Ba2CuP2 (Cmc21)

This crystal was derived from Ba2MgP2 (Cmc21; itself a constructed crystal) by replacing Mg by Cu.

How was it computed?
The geometry is from r2SCAN (VASP, 520 eV cutoff) under symmetry constraints. Values from PBEsol (Quantum ESPRESSO) and the machine-learned potential PET-MAD-S 1.6 follow a separate relaxation.

Computing times, on virtual CPUs of a shared Intel Xeon server
Method | k-points | One run
r2SCAN (VASP) | 7×4×7 | not given
r2SCAN (GPAW) | 7×4×7 | 13 min on 8 CPUs
PBEsol (Quantum ESPRESSO) | 7×4×7 | not given
HSE06 (VASP) | 4×2×4 | not given
PET-MAD-S 1.6 | n/a | under 1 s on 1 CPU
One run is the wall time to compute the 10-atom cell from scratch, at fixed geometry with those k-points, plus any analysis of its bands, orbitals and charges, which differs between methods.

The formation energy's elemental references include orthorhombic P. The density of states is a broadened average over interpolated bands, and can be 20% or more from the value at the Fermi level itself.

Where are the atoms?
{"space_group": "Cmc21 (No. 36)", "abc_angstrom": [4.156, 17.939, 7.911], "angles": [90, 90, 90], "sites": [["Cu", "4a", 0, 0.6217, 0.3985], ["P", "4a", 0, 0.149, 0.286], ["P", "4a", 0, 0.4153, 0.1758], ["Ba", "4a", 0, 0.0267, 0.9817], ["Ba", "4a", 0, 0.2217, 0.6539]]}

What is known of its stability?
At 0 K, PET-MAD-S 1.6 finds no imaginary vibration in a supercell of 80 atoms.

What does the calculation predict?
Property | r2SCAN | PBEsol | PET-MAD-S 1.6
Formation energy (eV/atom) | −0.911 | −0.767 | −0.947
Volume per atom (Å³) | 29.49 | 28.29 | 29.12
Bulk modulus (GPa) | n/a | n/a | 44
Density of states at E_F (states/eV per atom) | 0.59 | 0.61 | n/a

It has no band gap in r2SCAN, and the states at the Fermi level are mainly P p and Cu d.